Relaxed surfaces of CaSn2O4 (Imma)

Miller indices refer to the conventional cell with roughly a = 6.4 Å, b = 7.5 Å, c = 9.3 Å. A slab's termination, or an adsorbate's site, needn't be the most stable one. Unless it was free, the lattice is the bulk crystal's, which may come from another functional.

A (011) slab (8 Ca, 32 O and 16 Sn atoms), relaxed in r2SCAN:
56
Lattice="6.6978 0 0 0.8819 11.045 0 0 0 26.6599" pbc="T T F"
Ca 7.277 10.825 7.774
Sn 3.253 1.753 8.232
Sn 6.931 7.182 8.295
O 4.929 0.783 9.062
O 7.219 9.156 9.143
O 1.218 0.655 9.166
O 3.378 3.438 9.277
O 6.456 3.405 9.335
O 5.158 6.266 9.335
O 1.806 6.417 9.31
O 3.602 8.994 9.368
Sn 4.945 4.389 10.31
Sn 3.488 7.162 10.305
Sn 6.433 1.672 10.394
Ca 1.582 4.413 10.389
Sn 2.114 9.918 10.422
Ca 5.411 9.876 10.548
O 3.479 5.381 11.32
O 7.31 10.93 11.359
O 4.937 2.585 11.484
O 2.09 8.198 11.521
O 1.179 2.42 11.708
O 6.369 5.076 11.745
O 4.931 7.916 11.747
O 3.56 10.737 11.715
Sn 2.886 1.588 12.556
Sn 6.592 6.968 12.569
Ca 6.216 3.296 13.311
Ca 3.343 8.791 13.349
Sn 2.967 5.119 14.091
Sn 6.673 10.5 14.103
O 5.999 1.351 14.945
O 4.628 4.171 14.913
O 3.19 7.011 14.915
O 1.683 9.667 14.952
O 0.771 3.89 15.139
O 4.622 9.502 15.176
O 2.248 1.157 15.301
O 6.08 6.706 15.34
Ca 4.148 2.211 16.112
Sn 0.747 2.169 16.238
Ca 1.279 7.674 16.271
Sn 4.614 7.698 16.349
Sn 3.126 10.416 16.266
Sn 6.071 4.926 16.355
O 5.957 3.093 17.291
O 1.055 5.67 17.349
O 4.401 5.822 17.325
O 3.103 8.682 17.324
O 6.18 8.649 17.383
O 0.761 0.387 17.493
O 2.34 2.931 17.517
O 3.748 0.259 17.598
Sn 2.628 4.905 18.365
Sn 6.306 10.335 18.427
Ca 2.282 1.263 18.886

A (011) slab (4 Ca, 16 O and 8 Sn atoms), relaxed in r2SCAN with the first 11 atoms held:
28
Lattice="6.2413 0 0 3.1207 5.9264 0 0 0 25.9595" pbc="T T F"
O 3.121 5.597 11.461
O 6.241 5.631 11.49
O 1.591 2.183 11.761
O 4.651 2.183 11.761
Sn 6.241 3.234 12.63
Ca 3.121 1.118 13.33
Sn 3.121 4.929 14.03
O 1.591 0.054 14.899
O 4.651 0.054 14.899
O 3.121 2.532 15.17
O 6.241 2.567 15.199
Ca 3.121 5.603 7.77
Sn 6.241 3.712 8.246
O 4.654 4.736 9.114
O 7.829 4.736 9.114
O 6.241 1.374 9.226
O 3.121 1.442 9.396
Sn 1.578 0.571 10.464
Sn 4.663 0.571 10.464
Ca 3.121 3.475 10.606
Sn 1.563 1.735 16.329
Sn 4.678 1.735 16.329
Ca 6.241 4.708 16.271
O 6.241 0.696 17.258
O 3.121 0.83 17.27
O 4.628 3.534 17.34
O 7.855 3.534 17.34
Sn 3.121 4.551 18.23

A (103) slab (16 Ca, 64 O and 32 Sn atoms), relaxed in r2SCAN:
112
Lattice="11.0801 0 0 5.1433 14.1951 0 0 0 25.9695" pbc="T T F"
Sn 8.167 1.705 7.48
O 10.065 2.418 7.611
Sn 4.487 6.239 7.626
Sn 5.801 11.173 8.178
O 5.191 4.437 8.29
O 7.751 10.798 8.311
O 6.346 7.213 8.359
O 11.232 7.986 8.374
O 12.933 11.253 8.419
O 9.027 0.09 8.532
O 3.652 0.367 8.512
Ca 5.061 2.251 8.772
Ca 8.588 8.757 8.792
Ca 9.296 12.386 8.894
Sn 10.954 1.461 9.037
Ca 7.138 5.116 9.054
Sn 10.91 5.96 9.104
Sn 12.069 9.596 9.058
O 7.448 2.601 9.262
O 3.857 7.009 9.496
Sn 13.087 12.944 9.47
O 1.585 2.409 9.593
O 5.07 9.909 9.632
O 5.975 13.973 9.58
O 9.007 6.522 9.693
O 11.255 13.559 9.744
O 10.337 10.314 9.8
Sn 5.557 7.947 10.111
Sn 2.653 0.698 10.188
O 7.409 8.615 10.7
O 10.057 1.805 10.805
O 4.432 1.572 10.894
O 12.775 9.338 10.897
O 11.761 5.783 11.048
O 6.401 6.067 11.093
O 8.661 13.119 11.07
O 14.063 12.659 11.155
Sn 8.178 2.557 11.251
Ca 2.658 7.053 11.362
Ca 3.916 10.51 11.505
Ca 1.45 3.512 11.579
Sn 8.195 7.003 11.584
Sn 10.443 14.098 11.636
Ca 16.109 14.042 11.692
Sn 10.857 10.005 11.842
Sn 5.219 4.284 11.924
O 4.618 8.276 11.957
Sn 7.586 11.261 12.05
O 1.822 1.096 12.097
O 7.183 0.759 12.225
O 9.975 7.963 12.243
O 3.252 4.932 12.397
O 9.154 5.385 12.394
O 11.378 12.419 12.427
O 5.624 11.909 12.486
Sn 10.911 6.212 12.905
Sn 13.158 13.17 13.065
O 12.69 6.963 13.542
O 7.365 7.473 13.484
O 4.593 0.255 13.573
O 14.914 13.997 13.575
O 11.743 4.428 13.745
O 14.094 11.419 13.727
O 6.024 4.091 13.872
Sn 5.402 8.121 13.92
Sn 2.626 0.903 14.046
O 8.37 11.106 14.013
Sn 13.212 9.377 14.128
Sn 2.546 5.284 14.334
Ca 7.96 5.34 14.278
Ca 6.395 1.675 14.391
Sn 4.794 12.379 14.385
Ca 9.072 8.872 14.464
Ca 10.33 12.329 14.608
Sn 10.748 2.63 14.719
O 10.005 6.723 14.814
O 4.328 6.263 14.9
O 6.588 13.315 14.876
O 12.308 13.599 14.922
O 3.413 3.615 15.075
O 11.294 10.044 15.072
O 8.869 3.382 15.165
O 5.579 10.767 15.27
Sn 5.192 4.489 15.781
Sn 7.432 11.434 15.858
O 12.814 5.823 16.226
O 13.732 9.068 16.17
O 7.918 9.473 16.338
O 15.062 12.86 16.277
O 6.26 2.778 16.377
O 7.013 5.409 16.39
Sn 10.982 6.438 16.499
O 9.132 12.373 16.474
O 11.477 2.586 16.708
Ca 0.707 0.071 16.915
Sn 7.972 3.726 16.932
Sn 11.999 9.786 16.912
Sn 13.159 13.422 16.866
Ca 3.693 6.996 17.076
Ca 2.784 2.935 17.198
Ca 4.401 10.625 17.178
O 9.899 5.097 17.437
O 4.194 4.82 17.458
O 11.136 8.129 17.55
O 12.836 11.396 17.595
O 6.643 12.169 17.611
O 2.654 0.75 17.679
O 5.237 8.584 17.658
Sn 7.188 8.209 17.792
Sn 8.501 13.143 18.344
O 8.86 2.769 18.358
Sn 10.758 3.482 18.489

A (001) slab (6 Ca, 24 O and 12 Sn atoms), relaxed in r2SCAN with the first 14 atoms held:
42
Lattice="6.2413 0 0 0 7.5491 0 0 0 27.6496" pbc="T T F"
O 0 0.518 12.124
O 3.121 0.518 12.079
Sn 1.56 1.887 12.101
Sn 4.681 1.887 12.101
O 0 3.256 12.124
O 3.121 3.256 12.079
Sn 3.121 5.662 13.201
O 1.53 1.887 14.207
O 4.711 1.887 14.207
Ca 0 0 14.386
Ca 0 3.775 14.386
O 1.53 5.662 14.564
O 4.711 5.662 14.564
Sn 3.121 1.887 15.571
O 0 4.326 7.536
O 0 6.998 7.536
O 3.121 4.351 7.597
O 3.121 6.973 7.597
Sn 1.534 5.662 7.744
Sn 4.707 5.662 7.744
Sn 0 1.887 8.549
Ca 3.121 0.058 9.821
Ca 3.121 3.716 9.821
O 1.588 5.662 9.794
O 4.654 5.662 9.794
O 1.582 1.887 9.983
O 4.659 1.887 9.983
Sn 0 5.662 11.171
O 0 4.315 16.671
O 3.121 4.3 16.727
Sn 1.565 5.662 16.669
Sn 4.676 5.662 16.669
O 0 7.009 16.671
O 3.121 7.023 16.727
Sn 0 1.887 17.697
O 1.61 5.662 18.809
O 4.631 5.662 18.809
Ca 3.121 0.225 18.884
Ca 3.121 3.549 18.884
O 1.597 1.887 18.981
O 4.644 1.887 18.981
Sn 0 5.662 20

A (121) slab (8 Ca, 32 O and 16 Sn atoms), relaxed in r2SCAN with the first 23 atoms held:
56
Lattice="6.6978 0 0 -3.3724 10.5545 0 0 0 26.8504" pbc="T T F"
O 5.043 1.581 11.242
O -0.235 6.626 11.361
O 3.498 6.657 11.742
Sn -0.047 8.687 11.683
Ca 0 0 12.078
Sn -1.686 5.277 12.078
Ca 1.663 5.277 12.078
O -0.173 3.897 12.413
Sn 3.372 1.867 12.473
O 3.561 3.929 12.794
O -1.718 8.974 12.913
O 2.075 8.99 13.25
Sn 3.558 7.581 13.6
O -1.657 6.171 13.951
O 2.135 6.188 14.288
O 0.229 0.678 14.406
Sn 0.418 2.74 14.728
O 3.962 0.71 14.787
Ca 3.79 4.607 15.123
Ca -1.245 9.884 15.123
Sn 2.104 9.884 15.123
Sn 0.464 6.474 15.518
O 3.617 8.504 15.459
Sn -0.592 8.709 7.189
O 1.031 7.785 8.078
O -1.897 7.461 8.229
O -0.172 2.064 8.707
O 2.943 2.134 8.748
Sn 2.977 4.158 8.72
O -0.608 10.016 8.859
Ca 4.707 0.652 9.08
Ca -0.239 6.145 9.083
Sn 1.391 0.845 9.151
Sn 2.973 7.814 9.201
O 3.264 9.945 9.597
O 1.253 4.397 9.932
O 4.968 4.422 10.132
Sn -0.229 3.016 10.543
O 1.252 1.608 11.039
O 0.682 8.584 15.778
O 2.487 2.966 16.05
O 5.401 3.068 15.962
Sn 4.004 1.66 16.643
O 5.527 0.282 17.056
O 2.474 0.337 17.273
O 3.777 5.41 17.274
O 0.978 5.334 17.408
Sn 3.76 7.416 17.448
Sn 2.268 3.922 17.834
O -1.111 7.636 17.902
Ca -0.96 4.26 17.981
Ca 0.518 9.059 18.05
O 3.884 2.832 18.386
Sn 0.733 0.669 18.482
O 0.745 2.732 18.488
O 2.393 8.107 18.534
